Relaxed structures: Cmcm ScGe(001) on P63mc GaN(10-10)

4 cells of ScGe(001) on 5 of GaN(10-10), with [100] along [2-423]; the film is strained by +2.4% and −0.2% in the plane and −0.7% along its normal. The learned potential PET-MAD placed the film on the substrate, for up to three pairs of terminations. DFT then relaxed up to 6 Å on each side of the interface, with the rest of the substrate held and the rest of the film rigid, and the same atoms of each slab alone.

The interface (70 Ga, 28 Ge, 70 N and 28 Sc atoms), relaxed in r2SCAN+rVV10:
196
Lattice="-6.3647 5.1828 0 -3.1824 -10.3655 0 0 0 44.8" pbc="T T F"
N -6.364 -7.141 6.955
N -3.182 -7.141 6.955
N -6.364 -1.958 6.955
N -3.182 -1.958 6.955
N -6.364 3.224 6.955
Ga -6.366 -5.351 7.219
Ga -3.183 -5.351 7.219
Ga -6.366 -0.168 7.219
Ga -3.183 -0.168 7.219
Ga -6.366 5.015 7.219
Ga -4.772 -7.76 7.759
N -7.957 -4.525 7.833
N -4.774 -4.525 7.833
N -1.592 -4.525 7.833
Ga -7.954 -2.578 7.759
Ga -4.772 -2.578 7.759
Ga -1.59 -2.578 7.759
N -4.774 0.658 7.833
N -1.592 0.658 7.833
Ga -4.772 2.605 7.759
N -4.773 -7.143 9.68
Ga -7.957 -5.203 9.734
Ga -4.774 -5.203 9.734
N -7.955 -1.96 9.68
N -4.773 -1.96 9.68
N -1.59 -1.96 9.68
Ga -7.957 -0.02 9.734
Ga -4.774 -0.02 9.734
Ga -1.592 -0.02 9.734
N -4.773 3.223 9.68
N -3.184 -9.719 10.597
Ga -6.364 -7.76 10.587
Ga -3.181 -7.76 10.587
N -6.367 -4.537 10.597
N -3.184 -4.537 10.597
Ga -6.363 -2.577 10.587
Ga -3.181 -2.577 10.587
N -6.367 0.646 10.597
N -3.184 0.646 10.597
Ga -6.364 2.605 10.587
N -6.365 -7.135 12.436
N -3.182 -7.135 12.436
Ga -6.365 -5.183 12.436
Ga -3.182 -5.183 12.436
N -6.365 -1.953 12.436
N -3.182 -1.953 12.436
Ga -6.365 0 12.436
Ga -3.182 0 12.436
Ga 0 0 12.436
N -6.365 3.23 12.436
Ga -4.774 -7.774 13.355
N -7.956 -4.544 13.355
N -4.774 -4.544 13.355
N -1.591 -4.544 13.355
Ga -7.956 -2.592 13.355
Ga -4.774 -2.592 13.355
Ga -1.591 -2.592 13.355
N -4.774 0.639 13.355
N -1.591 0.639 13.355
Ga -4.774 2.591 13.355
N -4.774 -7.135 15.192
Ga -7.956 -5.183 15.192
Ga -4.774 -5.183 15.192
Ga -1.591 -5.183 15.192
N -7.956 -1.953 15.192
N -4.774 -1.953 15.192
N -1.591 -1.953 15.192
Ga -4.774 0 15.192
Ga -1.591 0 15.192
N -4.774 3.23 15.192
N -3.182 -9.727 16.111
Ga -3.182 -7.774 16.111
N -6.365 -4.544 16.111
N -3.182 -4.544 16.111
Ga -6.365 -2.592 16.111
Ga -3.182 -2.592 16.111
N -6.365 0.639 16.111
N -3.182 0.639 16.111
Ga -6.365 2.591 16.111
Ga -3.182 2.591 16.111
N -6.365 -7.135 17.948
N -3.182 -7.135 17.948
Ga -6.365 -5.183 17.948
Ga -3.182 -5.183 17.948
N -6.365 -1.953 17.948
N -3.182 -1.953 17.948
Ga -6.365 0 17.948
Ga -3.182 0 17.948
Ga 0 0 17.948
N -6.365 3.23 17.948
Ga -4.774 -7.774 18.867
N -7.956 -4.544 18.867
N -4.774 -4.544 18.867
N -1.591 -4.544 18.867
Ga -7.956 -2.592 18.867
Ga -4.774 -2.592 18.867
Ga -1.591 -2.592 18.867
N -4.774 0.639 18.867
N -1.591 0.639 18.867
Ga -4.774 2.591 18.867
N -4.771 -7.124 20.681
Ga -7.938 -5.184 20.694
Ga -4.777 -5.176 20.71
N -4.759 -1.962 20.717
N -1.586 -1.973 20.718
N -7.962 -1.949 20.703
Ga -7.952 0.001 20.721
Ga -4.768 -0.011 20.703
Ga -1.611 -0.026 20.658
N -4.774 3.227 20.708
N -3.214 -9.7 21.51
Ga -6.344 -7.78 21.603
Ga -3.2 -7.745 21.623
N -3.186 -4.565 21.643
N -6.365 -4.542 21.621
Ga -6.372 -2.596 21.619
N -6.345 0.632 21.632
N -3.161 0.625 21.599
Ga -6.355 2.572 21.638
Ga -3.171 -2.621 21.657
Ga -0.064 0.01 23.265
N -6.3 -7.134 23.4
N -6.386 -1.949 23.443
Ga -3.129 -0.035 23.42
N -3.22 -7.154 23.492
Ga -6.395 -5.194 23.483
Ga -3.211 -5.195 23.503
N -3.141 -1.985 23.513
Ga -6.28 0.013 23.486
N -6.367 3.239 23.501
N -8.076 -4.615 24.243
N -1.57 -4.602 24.36
N -4.801 -4.527 24.421
Ga -7.981 -2.704 24.382
Ga -4.799 -2.563 24.386
N -4.652 0.682 24.372
Ga -4.704 2.63 24.374
Ga -4.781 -7.789 24.49
Ga -1.557 -2.659 24.516
N -1.591 0.568 24.515
Sc -6.246 4.967 25.873
Sc -7.652 -0.411 26.163
Sc -3.42 0.681 26.192
Ge -6.738 -6.785 26.458
Sc -5.028 -4.545 26.513
Ge -4.988 -1.524 26.614
Ge -8.507 -2.991 26.876
Ge -6.975 2.287 27.025
Sc -4.572 -7.552 28.234
Ge -1.313 -0.112 28.244
Ge -2.955 -5.254 28.286
Ge -6.152 -2.748 28.387
Sc -3.031 -2.322 28.412
Ge -4.446 2.355 28.394
Sc -7.774 -4.998 28.553
Sc -6.155 0.255 28.617
Sc -8.063 -1.884 30.139
Sc -6.45 3.274 30.144
Ge -3.417 -9.247 30.24
Sc -4.802 -4.54 30.225
Ge -6.47 -6.7 30.259
Ge -1.826 -4.051 30.315
Ge -4.9 -1.487 30.315
Sc -3.167 0.641 30.254
Sc -4.678 -7.605 32.132
Ge -2.933 -5.478 32.134
Sc -7.861 -5.013 32.132
Ge -6.115 -2.887 32.134
Sc -3.087 -2.422 32.132
Ge -1.341 -0.295 32.134
Sc -6.269 0.169 32.132
Ge -4.524 2.296 32.134
Ge -3.387 -9.271 33.985
Ge -6.569 -6.68 33.985
Sc -4.83 -4.556 33.976
Ge -1.795 -4.088 33.985
Sc -8.013 -1.964 33.976
Ge -4.978 -1.497 33.985
Sc -3.239 0.627 33.976
Sc -6.421 3.218 33.976
Sc -4.718 -7.656 35.897
Ge -2.952 -5.493 35.856
Sc -7.9 -5.064 35.897
Ge -6.134 -2.902 35.856
Sc -3.127 -2.473 35.897
Ge -1.361 -0.31 35.856
Sc -6.309 0.119 35.897
Ge -4.543 2.281 35.856
Sc -4.821 -4.541 37.659
Sc -8.003 -1.95 37.659
Sc -3.229 0.642 37.659
Sc -6.412 3.233 37.659
Ge -3.558 -9.477 37.845
Ge -6.74 -6.886 37.845
Ge -1.967 -4.295 37.845
Ge -5.149 -1.703 37.845

The strained slab of Cmcm ScGe(001) alone (28 Ge and 28 Sc atoms), relaxed in r2SCAN+rVV10:
56
Lattice="-6.3647 5.1828 0 -3.1824 -10.3655 0 0 0 25.6" pbc="T T F"
Ge -3.561 -9.548 7.041
Ge -6.743 -6.956 7.04
Ge -1.969 -4.365 7.04
Ge -5.152 -1.774 7.04
Sc -4.811 -4.598 7.247
Sc -7.994 -2.006 7.247
Sc -3.22 0.585 7.246
Sc -6.403 3.176 7.247
Sc -4.691 -7.69 9.005
Ge -2.924 -5.528 9.044
Sc -7.874 -5.098 9.005
Ge -6.106 -2.937 9.044
Sc -3.1 -2.507 9.005
Ge -1.333 -0.345 9.044
Sc -6.283 0.084 9.005
Ge -4.515 2.246 9.044
Ge -3.366 -9.307 10.926
Ge -6.548 -6.716 10.926
Sc -4.814 -4.602 10.931
Ge -1.775 -4.124 10.926
Sc -7.996 -2.011 10.931
Ge -4.957 -1.533 10.926
Sc -3.223 0.581 10.931
Sc -6.405 3.172 10.931
Sc -4.67 -7.661 12.8
Ge -2.924 -5.534 12.802
Sc -7.852 -5.069 12.8
Ge -6.106 -2.943 12.802
Sc -3.078 -2.478 12.8
Ge -1.333 -0.351 12.802
Sc -6.261 0.113 12.8
Ge -4.515 2.24 12.802
Sc -4.821 -4.612 14.645
Sc -8.004 -2.02 14.645
Sc -3.23 0.571 14.645
Sc -6.413 3.162 14.645
Ge -3.378 -9.327 14.653
Ge -6.56 -6.736 14.653
Ge -1.787 -4.144 14.653
Ge -4.969 -1.553 14.653
Ge -2.943 -5.549 16.524
Ge -6.125 -2.958 16.524
Ge -1.352 -0.367 16.524
Ge -4.534 2.225 16.524
Sc -4.709 -7.712 16.565
Sc -7.892 -5.12 16.565
Sc -3.118 -2.529 16.565
Sc -6.3 0.062 16.565
Sc -4.812 -4.597 18.327
Sc -7.994 -2.006 18.327
Sc -3.221 0.586 18.327
Sc -6.403 3.177 18.327
Ge -3.549 -9.534 18.513
Ge -6.732 -6.942 18.513
Ge -1.958 -4.351 18.513
Ge -5.141 -1.759 18.513
